Relaxed point defects in GeGa2Se2Si (R3m)

Each is one defect in a periodic cell, named by the atoms that it adds and removes. Nearby atoms may have rearranged, and its site needn't be the most stable one. Unless it was free, the lattice is the bulk crystal's, which may come from another functional.

One interstitial Ga atom (Ga33Ge16Se32Si16, charge +2, atomic moments summing to 0.7 μB), relaxed in r2SCAN+rVV10:
97
Lattice="7.6623 -4.4238 -11.1305 0 8.8476 -11.1305 7.6623 4.4238 11.1305" pbc="T T T"
Ga 9.495 5.497 -19.465
Si 7.646 2.222 -17.129
Si 5.748 5.516 -17.128
Si 9.565 5.525 -17.081
Ge 7.652 4.418 -16.264
Ga 9.51 1.136 -13.899
Ga 5.754 7.65 -13.896
Ga 7.666 -2.217 -13.842
Ga 5.753 1.111 -13.835
Ga 3.856 4.402 -13.835
Ga 7.651 4.404 -13.834
Ga 11.492 4.406 -13.839
Ga 1.927 7.721 -13.84
Ga 9.581 7.721 -13.839
Ga 13.419 7.725 -13.836
Se 7.665 -0.004 -12.731
Se 5.752 3.305 -12.695
Se 9.573 3.304 -12.73
Se 3.844 6.616 -12.733
Se 7.664 6.62 -12.729
Se 11.5 6.62 -12.732
Se 7.65 -2.209 -9.501
Se 5.739 1.11 -9.499
Se 9.58 1.111 -9.491
Se 3.82 4.439 -9.503
Se 7.657 4.44 -9.503
Se 11.49 4.44 -9.5
Se 1.898 7.753 -9.499
Se 5.736 7.763 -9.494
Se 9.579 7.753 -9.502
Se 13.403 7.752 -9.533
Ga 7.653 0.003 -8.387
Ga 5.738 3.33 -8.399
Ga 9.572 3.337 -8.389
Ga 3.816 6.649 -8.389
Ga 7.66 6.652 -8.39
Ga 11.502 6.656 -8.393
Ga 15.302 6.657 -8.39
Ga 11.447 0.032 -8.305
Ga 13.403 3.415 -8.336
Ga 5.736 9.917 -8.302
Ga 9.647 9.919 -8.331
Si 3.829 -0.012 -5.998
Si 7.666 -0.01 -5.999
Si 1.902 3.323 -6
Si 5.746 3.318 -6.01
Si 9.59 3.321 -6.001
Si 13.406 3.332 -5.952
Si 3.821 6.646 -6
Si 7.673 6.645 -6.001
Si 11.507 6.643 -6.002
Si 11.486 0.004 -5.93
Si 5.747 9.946 -5.926
Si 9.591 9.946 -5.946
Ge 5.749 -1.118 -5.188
Ge 3.825 2.21 -5.212
Ge 7.668 2.21 -5.206
Ge 1.903 5.538 -5.193
Ge 5.748 5.537 -5.214
Ge 9.591 5.535 -5.19
Ge 9.567 -1.109 -5.136
Ge 11.491 2.223 -5.137
Ge 13.409 5.542 -5.136
Ge 3.822 8.841 -5.137
Ge 7.673 8.839 -5.137
Ge 11.508 8.839 -5.136
Ga 3.8 2.171 -2.796
Ga 7.708 2.178 -2.79
Ga 5.758 5.568 -2.798
Ga 9.658 5.558 -2.766
Ga 11.507 2.206 -2.71
Ga 7.68 8.832 -2.708
Se 5.751 1.068 -1.707
Se 3.813 4.427 -1.731
Se 7.691 4.429 -1.71
Se 1.928 1.097 -1.611
Se 9.579 1.099 -1.61
Se 13.418 1.094 -1.601
Se 11.504 4.419 -1.598
Se 5.756 7.724 -1.607
Se 9.598 7.727 -1.603
Se 7.674 11.043 -1.599
Ga 5.742 3.321 0.021
Se 11.491 2.214 1.632
Se 9.56 5.537 1.642
Se 7.65 8.869 1.632
Se 3.8 2.205 1.74
Se 5.741 5.567 1.739
Se 7.682 2.205 1.755
Ga 13.402 1.098 2.741
Ga 11.486 4.428 2.743
Ga 9.568 7.762 2.741
Ga 7.691 4.458 2.828
Si 7.669 4.428 5.204
Ge 5.747 3.318 5.996
Ge 9.59 3.313 5.993
Ge 7.663 6.648 5.991

One interstitial Ga atom (Ga33Ge16Se32Si16, charge +3), relaxed in r2SCAN+rVV10:
97
Lattice="7.6623 -4.4238 -11.1305 0 8.8476 -11.1305 7.6623 4.4238 11.1305" pbc="T T T"
Ga 9.495 5.504 -19.464
Si 7.645 2.22 -17.121
Si 5.747 5.515 -17.123
Si 9.562 5.524 -17.077
Ge 7.651 4.417 -16.266
Ga 9.515 1.129 -13.896
Ga 5.759 7.647 -13.894
Ga 7.669 -2.226 -13.841
Ga 5.752 1.102 -13.833
Ga 3.857 4.398 -13.833
Ga 7.652 4.401 -13.831
Ga 11.496 4.404 -13.838
Ga 1.928 7.721 -13.837
Ga 9.584 7.72 -13.838
Ga 13.42 7.722 -13.831
Se 7.668 -0.012 -12.737
Se 5.754 3.298 -12.698
Se 9.577 3.301 -12.736
Se 3.846 6.613 -12.739
Se 7.669 6.617 -12.731
Se 11.502 6.617 -12.732
Se 7.647 -2.205 -9.498
Se 5.736 1.115 -9.497
Se 9.579 1.114 -9.491
Se 3.818 4.443 -9.501
Se 7.653 4.443 -9.503
Se 11.487 4.441 -9.497
Se 1.896 7.758 -9.493
Se 5.734 7.768 -9.494
Se 9.576 7.754 -9.495
Se 13.402 7.754 -9.528
Ga 7.652 0.008 -8.391
Ga 5.737 3.334 -8.402
Ga 9.568 3.338 -8.393
Ga 3.817 6.654 -8.393
Ga 7.654 6.655 -8.393
Ga 11.5 6.656 -8.393
Ga 15.302 6.658 -8.389
Ga 11.444 0.034 -8.305
Ga 13.398 3.41 -8.335
Ga 5.732 9.921 -8.299
Ga 9.642 9.923 -8.333
Si 3.83 -0.016 -5.994
Si 7.666 -0.011 -5.998
Si 1.902 3.323 -5.995
Si 5.749 3.317 -6.007
Si 9.59 3.32 -5.999
Si 3.818 6.647 -5.997
Si 7.675 6.645 -5.998
Si 11.505 6.642 -5.996
Si 11.485 0.003 -5.924
Si 13.405 3.331 -5.947
Si 5.745 9.945 -5.917
Si 9.59 9.946 -5.941
Ge 5.751 -1.12 -5.19
Ge 3.827 2.207 -5.223
Ge 7.669 2.208 -5.21
Ge 1.903 5.537 -5.196
Ge 5.747 5.538 -5.226
Ge 9.591 5.533 -5.192
Ge 9.566 -1.11 -5.14
Ge 11.49 2.222 -5.139
Ge 13.407 5.541 -5.138
Ge 3.819 8.841 -5.14
Ge 7.673 8.839 -5.14
Ge 11.507 8.839 -5.14
Ga 3.806 2.164 -2.801
Ga 7.705 2.174 -2.789
Ga 9.656 5.548 -2.764
Ga 5.763 5.561 -2.805
Ga 11.506 2.197 -2.707
Ga 7.678 8.829 -2.706
Se 5.752 1.062 -1.709
Se 3.82 4.419 -1.742
Se 7.693 4.426 -1.714
Se 1.934 1.095 -1.614
Se 9.577 1.095 -1.611
Se 13.42 1.089 -1.601
Se 11.504 4.41 -1.601
Se 5.758 7.715 -1.612
Se 9.598 7.722 -1.609
Se 7.678 11.04 -1.601
Ga 5.741 3.319 0.02
Se 11.489 2.218 1.639
Se 9.557 5.54 1.646
Se 7.647 8.868 1.64
Se 3.799 2.207 1.744
Se 5.738 5.568 1.741
Se 7.675 2.21 1.764
Ga 13.402 1.1 2.742
Ga 11.485 4.432 2.742
Ga 9.568 7.764 2.739
Ga 7.686 4.463 2.829
Si 7.668 4.427 5.212
Ge 5.746 3.318 5.995
Ge 9.59 3.312 5.99
Ge 7.663 6.649 5.987

Se in place of one Ge atom (Ga32Ge15Se33Si16, charge +2), relaxed in r2SCAN+rVV10:
96
Lattice="7.6623 -4.4238 -11.1305 0 8.8476 -11.1305 7.6623 4.4238 11.1305" pbc="T T T"
Si 7.676 2.138 -17.135
Si 5.671 5.581 -17.138
Si 9.653 5.563 -17.138
Se 7.653 4.434 -16.257
Ga 7.668 -2.233 -13.84
Ga 5.756 1.051 -13.845
Ga 3.793 4.45 -13.843
Ga 1.903 7.745 -13.841
Ga 13.429 7.744 -13.841
Ga 5.703 7.762 -13.844
Ga 9.63 7.759 -13.848
Ga 7.668 4.421 -13.604
Se 5.724 3.302 -12.757
Se 9.612 3.297 -12.761
Se 7.664 6.665 -12.758
Se 7.668 -0.012 -12.715
Se 3.825 6.639 -12.715
Se 11.506 6.635 -12.716
Se 7.66 -2.197 -9.497
Se 5.742 1.119 -9.494
Se 9.577 1.12 -9.493
Se 3.832 4.429 -9.492
Se 7.66 4.434 -9.481
Se 11.488 4.432 -9.49
Se 1.922 7.744 -9.501
Se 5.749 7.75 -9.491
Se 13.402 7.75 -9.495
Se 9.575 7.751 -9.49
Ga 3.826 0.027 -8.37
Ga 7.659 0.032 -8.382
Ga 11.487 0.024 -8.364
Ga 1.924 3.321 -8.366
Ga 5.746 3.328 -8.364
Ga 9.573 3.328 -8.362
Ga 13.391 3.323 -8.361
Ga 3.846 6.634 -8.379
Ga 7.661 6.645 -8.362
Ga 11.476 6.636 -8.375
Si 3.815 0.005 -5.986
Si 7.664 0.018 -5.996
Si 11.503 -0.001 -5.981
Si 1.91 3.315 -5.983
Si 5.752 3.316 -5.978
Si 9.583 3.321 -5.976
Si 13.418 3.316 -5.978
Si 3.859 6.624 -5.993
Si 7.671 6.638 -5.976
Si 11.485 6.634 -5.991
Si 5.751 9.967 -5.986
Si 9.57 9.971 -5.986
Ge 5.758 -1.073 -5.132
Ge 9.565 -1.087 -5.136
Ge 3.839 2.218 -5.134
Ge 7.669 2.218 -5.138
Ge 11.494 2.215 -5.137
Ge 1.955 5.533 -5.128
Ge 5.766 5.523 -5.137
Ge 9.58 5.528 -5.136
Ge 13.391 5.537 -5.133
Ge 3.852 8.819 -5.13
Ge 7.664 8.844 -5.135
Ge 11.477 8.831 -5.131
Ga 3.835 2.199 -2.708
Ga 7.672 2.208 -2.714
Ga 11.508 2.2 -2.713
Ga 1.922 5.47 -2.709
Ga 5.765 5.515 -2.713
Ga 9.584 5.518 -2.713
Ga 7.672 8.843 -2.71
Ga 3.884 8.87 -2.711
Se 1.92 1.102 -1.588
Se 5.756 1.1 -1.587
Se 9.586 1.098 -1.591
Se 13.417 1.1 -1.586
Se 3.842 4.417 -1.589
Se 7.675 4.415 -1.586
Se 11.503 4.417 -1.591
Se 5.754 7.732 -1.591
Se 9.587 7.735 -1.588
Se 7.667 11.051 -1.59
Se 7.657 2.224 1.639
Se 5.743 5.54 1.644
Se 9.569 5.54 1.64
Se 3.816 2.216 1.674
Se 11.499 2.218 1.673
Se 7.659 8.869 1.68
Ga 1.889 1.098 2.719
Ga 13.427 1.105 2.72
Ga 7.661 11.098 2.723
Ga 5.753 1.109 2.761
Ga 9.561 1.111 2.761
Ga 7.655 4.433 2.768
Si 7.66 4.429 5.153
Ge 5.75 3.32 5.996
Ge 9.573 3.324 5.996
Ge 7.665 6.637 5.997

Si in place of one Ga atom (Ga31Ge16Se32Si17, charge +1), relaxed in r2SCAN+rVV10:
96
Lattice="7.6623 -4.4238 -11.1305 0 8.8476 -11.1305 7.6623 4.4238 11.1305" pbc="T T T"
Ga 7.656 2.241 -19.497
Si 7.662 2.216 -17.111
Si 5.751 5.528 -17.108
Si 9.576 5.529 -17.108
Ge 7.664 4.423 -16.271
Ga 7.666 -2.236 -13.866
Ga 5.744 1.104 -13.851
Ga 9.587 1.101 -13.851
Ga 11.497 4.407 -13.85
Ga 1.908 7.742 -13.868
Ga 9.574 7.731 -13.85
Ga 13.426 7.744 -13.868
Ga 3.837 4.405 -13.85
Ga 7.668 4.411 -13.847
Ga 5.759 7.731 -13.85
Se 7.664 -0.02 -12.761
Se 3.824 6.634 -12.76
Se 11.508 6.635 -12.76
Se 5.751 3.311 -12.727
Se 9.583 3.309 -12.729
Se 7.666 6.624 -12.728
Se 7.656 -2.21 -9.496
Se 5.726 1.111 -9.495
Se 9.586 1.111 -9.496
Se 3.812 4.418 -9.493
Se 7.657 4.432 -9.489
Se 11.499 4.42 -9.494
Se 1.909 7.751 -9.498
Se 5.746 7.768 -9.494
Se 9.566 7.765 -9.494
Se 13.406 7.753 -9.499
Ga 5.755 -3.319 -8.362
Ga 9.556 -3.319 -8.363
Ga 7.655 -0.002 -8.373
Ga 5.738 3.326 -8.367
Ga 9.573 3.325 -8.367
Ga 3.819 6.648 -8.375
Ga 7.654 6.646 -8.367
Ga 11.495 6.651 -8.374
Ga 3.868 -0.038 -8.343
Ga 11.444 -0.034 -8.343
Ga 1.886 3.378 -8.341
Ga 13.422 3.384 -8.341
Ga 9.635 9.948 -8.34
Ga 5.683 9.954 -8.34
Si 3.845 0.002 -5.966
Si 7.663 0.004 -5.987
Si 11.479 0.006 -5.966
Si 1.922 3.328 -5.965
Si 5.748 3.32 -5.983
Si 9.573 3.322 -5.983
Si 13.4 3.329 -5.965
Si 3.833 6.636 -5.988
Si 7.662 6.636 -5.982
Si 11.49 6.635 -5.988
Si 5.743 9.947 -5.964
Si 9.584 9.945 -5.964
Ge 7.661 2.211 -5.151
Ge 5.746 5.531 -5.153
Ge 9.578 5.531 -5.151
Ge 5.758 -1.111 -5.144
Ge 9.569 -1.109 -5.144
Ge 3.837 2.215 -5.146
Ge 11.486 2.217 -5.145
Ge 1.918 5.541 -5.145
Ge 13.407 5.542 -5.145
Ge 3.825 8.842 -5.144
Ge 7.663 8.844 -5.145
Ge 11.503 8.841 -5.143
Ga 3.842 2.206 -2.72
Ga 7.667 2.201 -2.727
Ga 11.489 2.206 -2.719
Ga 5.752 5.518 -2.729
Ga 9.58 5.518 -2.727
Ga 7.666 8.83 -2.72
Se 1.918 1.097 -1.616
Se 5.754 1.098 -1.604
Se 9.576 1.098 -1.603
Se 13.411 1.099 -1.615
Se 3.839 4.419 -1.604
Se 7.665 4.414 -1.613
Se 11.493 4.419 -1.603
Se 5.75 7.727 -1.604
Se 9.581 7.727 -1.603
Se 7.666 11.054 -1.619
Se 3.813 2.212 1.632
Se 11.503 2.21 1.629
Se 7.657 8.871 1.631
Se 7.661 2.324 1.736
Se 5.831 5.485 1.732
Se 9.482 5.48 1.735
Si 7.653 4.432 2.774
Si 7.663 4.426 5.128
Ge 5.742 3.32 5.959
Ge 9.583 3.318 5.96
Ge 7.661 6.642 5.961

One interstitial Ge atom (Ga32Ge17Se32Si16, charge +2), relaxed in r2SCAN+rVV10:
97
Lattice="7.6623 -4.4238 -11.1305 0 8.8476 -11.1305 7.6623 4.4238 11.1305" pbc="T T T"
Ga 9.47 5.476 -19.492
Si 7.66 2.214 -17.112
Si 5.747 5.529 -17.112
Si 9.58 5.534 -17.103
Ge 7.663 4.423 -16.276
Ga 9.484 1.15 -13.864
Ga 5.752 7.626 -13.863
Ga 7.655 -2.211 -13.841
Ga 5.75 1.099 -13.849
Ga 3.843 4.409 -13.848
Ga 7.658 4.411 -13.846
Ga 11.481 4.412 -13.841
Ga 1.92 7.718 -13.84
Ga 9.583 7.718 -13.839
Ga 13.414 7.728 -13.833
Se 7.653 -0.004 -12.708
Se 5.75 3.305 -12.728
Se 9.568 3.313 -12.709
Se 3.834 6.615 -12.716
Se 7.67 6.617 -12.711
Se 11.497 6.62 -12.724
Se 7.648 -2.208 -9.518
Se 5.738 1.108 -9.51
Se 9.579 1.111 -9.489
Se 3.827 4.436 -9.513
Se 7.656 4.44 -9.513
Se 11.483 4.44 -9.517
Se 1.894 7.74 -9.517
Se 9.589 7.743 -9.521
Se 5.74 7.756 -9.489
Se 13.405 7.752 -9.495
Ga 7.643 0 -8.388
Ga 5.741 3.326 -8.402
Ga 9.566 3.345 -8.389
Ga 13.404 3.441 -8.363
Ga 3.81 6.64 -8.389
Ga 7.673 6.644 -8.39
Ga 11.496 6.646 -8.375
Ga 15.31 6.645 -8.371
Ga 9.675 9.901 -8.359
Ga 11.43 0.041 -8.287
Ga 5.743 9.898 -8.286
Si 3.829 -0.016 -6.004
Si 7.667 -0.014 -6.004
Si 1.901 3.324 -6.004
Si 5.747 3.316 -6.02
Si 9.594 3.322 -6.003
Si 13.407 3.313 -5.975
Si 3.818 6.646 -6.004
Si 7.676 6.646 -6.004
Si 11.495 6.638 -5.984
Si 9.575 9.956 -5.971
Si 11.487 0.005 -5.921
Si 5.748 9.947 -5.921
Ge 5.749 -1.101 -5.16
Ge 3.825 2.207 -5.222
Ge 7.67 2.208 -5.22
Ge 1.919 5.527 -5.161
Ge 5.748 5.536 -5.225
Ge 9.577 5.526 -5.161
Ge 9.566 -1.109 -5.132
Ge 11.492 2.224 -5.131
Ge 13.409 5.529 -5.149
Ge 3.821 8.84 -5.135
Ge 7.674 8.839 -5.133
Ge 11.496 8.847 -5.146
Ga 3.784 2.168 -2.815
Ga 7.715 2.173 -2.812
Ga 5.754 5.582 -2.819
Ga 11.512 2.21 -2.708
Ga 9.679 5.571 -2.732
Ga 7.682 8.838 -2.709
Se 5.748 1.112 -1.69
Se 3.846 4.41 -1.704
Se 7.652 4.412 -1.693
Se 1.926 1.102 -1.613
Se 9.573 1.104 -1.614
Se 13.415 1.097 -1.592
Se 11.51 4.417 -1.577
Se 5.751 7.724 -1.613
Se 9.595 7.736 -1.583
Se 7.668 11.046 -1.592
Ge 5.737 3.32 0.029
Se 11.5 2.211 1.611
Se 9.566 5.535 1.641
Se 7.66 8.867 1.616
Se 3.839 2.223 1.724
Se 7.652 2.221 1.73
Se 5.744 5.52 1.723
Ga 11.496 4.42 2.742
Ga 9.576 7.768 2.742
Ga 13.404 1.109 2.758
Ga 7.714 4.462 2.844
Si 7.669 4.428 5.21
Ge 5.747 3.318 6.005
Ge 9.591 3.312 5.998
Ge 7.664 6.649 5.996

One interstitial Ga atom (Ga33Ge16Se32Si16, charge +1), relaxed in r2SCAN+rVV10:
97
Lattice="7.6623 -4.4238 -11.1305 0 8.8476 -11.1305 7.6623 4.4238 11.1305" pbc="T T T"
Ga 9.491 5.489 -19.464
Si 7.647 2.221 -17.131
Si 5.747 5.516 -17.131
Si 9.568 5.526 -17.085
Ge 7.653 4.418 -16.265
Ga 9.502 1.141 -13.902
Ga 5.75 7.643 -13.898
Ga 7.662 -2.21 -13.846
Ga 5.75 1.113 -13.842
Ga 3.851 4.404 -13.842
Ga 7.652 4.405 -13.84
Ga 11.485 4.411 -13.844
Ga 1.924 7.722 -13.846
Ga 9.578 7.723 -13.845
Ga 13.414 7.73 -13.842
Se 7.66 0.001 -12.727
Se 5.75 3.309 -12.701
Se 9.571 3.308 -12.726
Se 3.84 6.617 -12.733
Se 7.662 6.62 -12.729
Se 11.494 6.624 -12.732
Se 7.651 -2.212 -9.502
Se 5.74 1.107 -9.497
Se 9.579 1.108 -9.489
Se 3.824 4.433 -9.5
Se 7.659 4.434 -9.501
Se 11.491 4.439 -9.502
Se 1.898 7.748 -9.501
Se 9.582 7.75 -9.505
Se 13.403 7.748 -9.529
Se 5.739 7.756 -9.494
Ga 7.651 -0.001 -8.382
Ga 5.74 3.326 -8.389
Ga 9.574 3.335 -8.385
Ga 3.816 6.644 -8.384
Ga 7.664 6.647 -8.386
Ga 11.5 6.653 -8.387
Ga 15.303 6.653 -8.384
Ga 11.447 0.031 -8.303
Ga 13.404 3.417 -8.335
Ga 5.74 9.911 -8.302
Ga 9.653 9.914 -8.33
Si 3.828 -0.012 -6.001
Si 7.667 -0.01 -6
Si 1.902 3.322 -6.003
Si 5.745 3.319 -6.008
Si 9.589 3.32 -6.003
Si 13.407 3.329 -5.956
Si 3.822 6.646 -6.003
Si 7.67 6.646 -6.004
Si 11.505 6.643 -6.002
Si 9.59 9.947 -5.952
Si 11.488 0.004 -5.935
Si 5.747 9.947 -5.934
Ge 5.749 -1.118 -5.185
Ge 3.824 2.209 -5.206
Ge 7.667 2.21 -5.203
Ge 1.904 5.536 -5.189
Ge 5.747 5.538 -5.206
Ge 9.588 5.534 -5.187
Ge 9.569 -1.109 -5.134
Ge 11.491 2.222 -5.136
Ge 13.409 5.541 -5.135
Ge 3.823 8.841 -5.135
Ge 7.672 8.841 -5.135
Ge 11.507 8.84 -5.134
Ga 3.795 2.177 -2.798
Ga 7.705 2.181 -2.795
Ga 5.752 5.57 -2.798
Ga 9.656 5.565 -2.768
Ga 11.504 2.212 -2.715
Ga 7.677 8.839 -2.714
Se 5.748 1.071 -1.71
Se 3.805 4.433 -1.724
Se 7.688 4.432 -1.709
Se 1.925 1.1 -1.613
Se 9.575 1.103 -1.614
Se 13.414 1.101 -1.603
Se 11.501 4.424 -1.598
Se 5.751 7.728 -1.611
Se 9.593 7.732 -1.601
Se 7.669 11.05 -1.6
Ga 5.74 3.318 0.02
Se 11.492 2.21 1.626
Se 9.565 5.534 1.639
Se 7.652 8.866 1.631
Se 3.803 2.203 1.74
Se 5.744 5.561 1.74
Se 7.685 2.201 1.751
Ga 13.401 1.097 2.745
Ga 11.488 4.422 2.748
Ga 9.568 7.759 2.746
Ga 7.699 4.453 2.828
Si 7.668 4.427 5.196
Ge 5.747 3.318 5.998
Ge 9.588 3.313 5.995
Ge 7.663 6.646 5.994
